Relaxed point defects in Mo2SiNi3 (P63/mmc)

Each is one defect in a periodic cell, named by the atoms that it adds and removes. Nearby atoms may have rearranged, and its site needn't be the most stable one. Unless it was free, the lattice is the bulk crystal's, which may come from another functional.

One Mo vacancy (Mo31Ni48Si16, net moment 2.6 μB), relaxed in r2SCAN:
95
Lattice="4.7254 -8.1846 0 -9.4507 0 0 0 0 -14.9352" pbc="T T T"
Si -7.088 -4.086 -14.919
Si -2.358 -4.078 -14.933
Si -9.433 -0.006 -14.917
Si -4.774 -0.037 -14.887
Ni -2.347 -6.801 -14.45
Mo 2.346 -6.841 -14.43
Mo -4.727 -2.715 -14.432
Mo 0.006 -2.72 -14.425
Ni -4.693 -6.803 -13.08
Ni -0.086 -6.84 -13.083
Ni -5.885 -4.787 -13.073
Ni -3.554 -4.799 -13.092
Ni -1.171 -4.806 -13.08
Ni 1.159 -4.791 -13.074
Ni -2.361 -2.701 -13.071
Ni -7.008 -2.647 -13.072
Ni -3.568 -0.711 -13.071
Ni -1.185 -0.694 -13.072
Ni -8.104 -0.618 -13.087
Mo -2.367 -6.821 -11.708
Mo 2.343 -6.831 -11.717
Mo -4.722 -2.741 -11.703
Mo 0.025 -2.718 -11.724
Si -4.786 -0.051 -11.253
Si -7.087 -4.086 -11.212
Si -2.355 -4.08 -11.204
Si 0.004 -0.015 -11.214
Mo -4.713 -5.46 -10.722
Mo 0.001 -5.467 -10.727
Mo -7.078 -1.357 -10.722
Mo -2.365 -1.358 -10.725
Ni 1.193 -7.498 -9.369
Ni 3.522 -7.491 -9.35
Ni -3.522 -7.491 -9.349
Ni -1.202 -7.491 -9.345
Ni -2.359 -5.484 -9.349
Ni 2.361 -5.486 -9.345
Ni -5.884 -3.405 -9.335
Ni -3.563 -3.4 -9.336
Ni -1.156 -3.4 -9.346
Ni 1.163 -3.4 -9.34
Ni -4.725 -1.393 -9.337
Ni 0.001 -1.389 -9.342
Mo -4.725 -5.46 -7.966
Mo 0.004 -5.458 -7.972
Mo -7.088 -1.365 -7.969
Mo -2.36 -1.362 -7.975
Si 4.725 -8.183 -7.47
Si -2.361 -4.096 -7.469
Si 2.361 -4.098 -7.468
Si -4.724 0.001 -7.47
Mo -2.365 -6.824 -6.973
Mo 2.359 -6.825 -6.978
Mo -4.729 -2.731 -6.972
Mo -0.001 -2.73 -6.973
Ni -4.728 -6.798 -5.595
Ni -0.001 -6.798 -5.595
Ni -5.887 -4.789 -5.6
Ni -3.567 -4.789 -5.595
Ni -1.161 -4.788 -5.596
Ni 1.158 -4.788 -5.599
Ni -7.09 -2.705 -5.6
Ni -2.365 -2.706 -5.599
Ni -8.25 -0.697 -5.594
Ni -5.929 -0.696 -5.594
Ni -3.525 -0.695 -5.597
Ni -1.203 -0.696 -5.598
Mo -2.365 -6.823 -4.213
Mo 2.359 -6.824 -4.209
Mo -4.729 -2.73 -4.216
Mo -0.002 -2.73 -4.213
Si -4.721 -8.179 -3.72
Si -0.008 -8.177 -3.718
Si -2.363 -4.1 -3.722
Si 2.359 -4.096 -3.726
Mo 0.01 -5.451 -3.231
Mo -4.739 -5.449 -3.235
Mo -7.091 -1.38 -3.23
Mo -2.361 -1.362 -3.243
Ni -3.566 -3.399 -1.86
Ni -1.159 -3.399 -1.857
Ni -4.727 -1.387 -1.864
Ni 0.002 -1.384 -1.856
Ni -3.521 -7.483 -1.833
Ni -1.212 -7.489 -1.827
Ni 1.19 -7.494 -1.836
Ni 3.522 -7.49 -1.85
Ni -2.365 -5.483 -1.836
Ni 2.359 -5.482 -1.84
Ni -5.887 -3.4 -1.849
Ni 1.161 -3.397 -1.843
Mo -4.719 -5.464 -0.49
Mo -0.013 -5.469 -0.477
Mo -7.081 -1.352 -0.486
Mo -2.362 -1.356 -0.479

One Ni vacancy (Mo32Ni47Si16, net moment 1.2 μB), relaxed in r2SCAN:
95
Lattice="4.7254 -8.1846 0 -9.4507 0 0 0 0 -14.9352" pbc="T T T"
Si -4.725 -8.11 -14.883
Si -7.081 -4.1 -14.927
Si -2.37 -4.1 -14.927
Si -4.725 -0.01 -14.934
Mo -2.364 -6.821 -14.437
Mo 2.364 -6.821 -14.437
Mo -4.725 -2.744 -14.425
Mo 0 -2.707 -14.431
Ni 0 -6.8 -13.068
Ni -5.871 -4.888 -13.068
Ni -3.58 -4.888 -13.068
Ni -1.166 -4.79 -13.068
Ni 1.166 -4.79 -13.068
Ni -7.082 -2.713 -13.068
Ni -2.368 -2.713 -13.068
Ni -8.252 -0.651 -13.067
Ni -5.931 -0.696 -13.068
Ni -3.52 -0.696 -13.068
Ni -1.199 -0.651 -13.067
Mo -2.362 -6.821 -11.694
Mo 2.362 -6.821 -11.694
Mo -4.725 -2.744 -11.705
Mo 0 -2.709 -11.701
Si -4.725 -8.115 -11.252
Si -7.08 -4.1 -11.209
Si -2.371 -4.1 -11.209
Si -4.725 -0.01 -11.204
Mo -4.725 -5.462 -10.717
Mo 0 -5.462 -10.714
Mo -7.096 -1.367 -10.721
Mo -2.355 -1.367 -10.721
Ni 0 -1.377 -9.363
Ni -3.522 -7.49 -9.335
Ni -1.203 -7.491 -9.337
Ni 1.203 -7.491 -9.337
Ni 3.522 -7.49 -9.335
Ni -2.361 -5.479 -9.334
Ni 2.361 -5.479 -9.334
Ni -5.887 -3.398 -9.338
Ni -3.564 -3.398 -9.338
Ni -1.159 -3.395 -9.344
Ni 1.159 -3.395 -9.344
Ni -4.725 -1.389 -9.341
Mo -4.725 -5.456 -7.97
Mo 0 -5.456 -7.964
Mo -7.09 -1.367 -7.969
Mo -2.361 -1.367 -7.969
Si -2.36 -4.089 -7.469
Si 2.36 -4.089 -7.469
Si -4.725 0.001 -7.47
Si 0 -0.003 -7.471
Mo -2.363 -6.816 -6.974
Mo 2.363 -6.816 -6.974
Mo -4.725 -2.724 -6.974
Mo 0 -2.723 -6.978
Ni -4.725 -6.795 -5.6
Ni 0 -6.794 -5.6
Ni -5.885 -4.784 -5.601
Ni -3.566 -4.784 -5.601
Ni -1.16 -4.784 -5.601
Ni 1.16 -4.784 -5.601
Ni -7.087 -2.701 -5.6
Ni -2.363 -2.701 -5.6
Ni -8.249 -0.692 -5.6
Ni -5.928 -0.691 -5.601
Ni -3.523 -0.691 -5.601
Ni -1.202 -0.692 -5.6
Mo -2.363 -6.815 -4.221
Mo 2.363 -6.815 -4.221
Mo -4.725 -2.724 -4.221
Mo 0 -2.723 -4.217
Si -2.361 -4.089 -3.733
Si 2.361 -4.089 -3.733
Si -4.725 0.001 -3.732
Si 0 -0.002 -3.731
Mo -4.725 -5.455 -3.239
Mo 0 -5.455 -3.244
Mo -7.089 -1.367 -3.239
Mo -2.362 -1.367 -3.239
Ni -3.522 -7.49 -1.868
Ni -1.203 -7.492 -1.865
Ni 1.203 -7.492 -1.865
Ni 3.522 -7.49 -1.868
Ni -2.36 -5.479 -1.868
Ni 2.36 -5.479 -1.868
Ni -5.886 -3.398 -1.863
Ni -3.564 -3.398 -1.863
Ni -1.16 -3.395 -1.859
Ni 1.16 -3.395 -1.859
Ni -4.725 -1.39 -1.862
Ni 0 -1.376 -1.84
Mo -4.725 -5.465 -0.492
Mo 0 -5.458 -0.494
Mo -7.097 -1.366 -0.486
Mo -2.354 -1.366 -0.486

One Si vacancy (Mo32Ni48Si15, net moment 0.2 μB), relaxed in r2SCAN:
95
Lattice="4.7254 -8.1846 0 -9.4507 0 0 0 0 -14.9352" pbc="T T T"
Si 0 -8.182 -14.93
Si -2.36 -4.094 -14.93
Si 2.36 -4.094 -14.93
Si 0 0 -14.906
Mo -2.369 -6.824 -14.427
Mo 2.369 -6.824 -14.427
Mo -4.725 -2.728 -14.427
Mo 0 -2.721 -14.427
Ni 0 -6.795 -13.062
Ni -5.886 -4.794 -13.059
Ni -3.565 -4.794 -13.059
Ni -1.159 -4.787 -13.062
Ni 1.159 -4.787 -13.062
Ni -7.095 -2.7 -13.059
Ni -2.356 -2.7 -13.059
Ni -5.935 -0.69 -13.059
Ni -3.516 -0.69 -13.059
Ni -4.725 -6.825 -12.976
Ni -8.273 -0.68 -12.976
Ni -1.177 -0.68 -12.976
Mo -2.362 -6.82 -11.693
Mo 2.362 -6.82 -11.693
Mo -4.725 -2.728 -11.696
Mo 0 -2.729 -11.693
Si -2.363 -4.092 -11.201
Si 2.363 -4.092 -11.201
Si -4.725 0 -11.201
Mo -4.725 -5.456 -10.709
Mo 0 -5.456 -10.707
Mo -7.087 -1.364 -10.709
Mo -2.363 -1.364 -10.709
Ni -3.548 -7.505 -9.427
Ni 3.548 -7.505 -9.427
Ni 0 -1.36 -9.427
Ni -1.209 -7.494 -9.344
Ni 1.209 -7.494 -9.344
Ni -2.37 -5.485 -9.344
Ni 2.37 -5.485 -9.344
Ni -5.885 -3.397 -9.341
Ni -3.566 -3.397 -9.341
Ni -1.16 -3.39 -9.344
Ni 1.16 -3.39 -9.344
Ni -4.725 -1.39 -9.341
Mo -4.725 -5.464 -7.976
Mo 0 -5.456 -7.976
Mo -7.094 -1.361 -7.976
Mo -2.357 -1.361 -7.976
Si -7.086 -4.091 -7.472
Si -2.365 -4.091 -7.472
Si -4.725 -0.003 -7.472
Si 0 0 -7.497
Mo -2.372 -6.826 -6.997
Mo 2.372 -6.826 -6.997
Mo -4.725 -2.728 -6.972
Mo 0 -2.717 -6.997
Ni -4.725 -6.799 -5.607
Ni 0 -6.796 -5.609
Ni -5.885 -4.788 -5.603
Ni -3.565 -4.788 -5.603
Ni -1.16 -4.787 -5.609
Ni 1.16 -4.787 -5.609
Ni -7.089 -2.703 -5.603
Ni -2.361 -2.703 -5.603
Ni -8.25 -0.693 -5.607
Ni -5.929 -0.694 -5.603
Ni -3.522 -0.694 -5.603
Ni -1.2 -0.693 -5.607
Mo -2.361 -6.819 -4.223
Mo 2.361 -6.819 -4.223
Mo -4.725 -2.728 -4.218
Mo 0 -2.73 -4.223
Si -2.363 -4.092 -3.734
Si 2.363 -4.092 -3.734
Si -4.725 0 -3.734
Si 0 0 -3.734
Mo -4.725 -5.454 -3.245
Mo 0 -5.456 -3.249
Mo -7.086 -1.365 -3.245
Mo -2.364 -1.365 -3.245
Ni -3.525 -7.492 -1.861
Ni -1.204 -7.491 -1.864
Ni 1.204 -7.491 -1.864
Ni 3.525 -7.492 -1.861
Ni -2.364 -5.482 -1.864
Ni 2.364 -5.482 -1.864
Ni -5.886 -3.398 -1.859
Ni -3.565 -3.398 -1.859
Ni -1.16 -3.397 -1.864
Ni 1.16 -3.397 -1.864
Ni -4.725 -1.388 -1.859
Ni 0 -1.386 -1.861
Mo -4.725 -5.467 -0.471
Mo 0 -5.456 -0.495
Mo -7.097 -1.359 -0.471
Mo -2.353 -1.359 -0.471
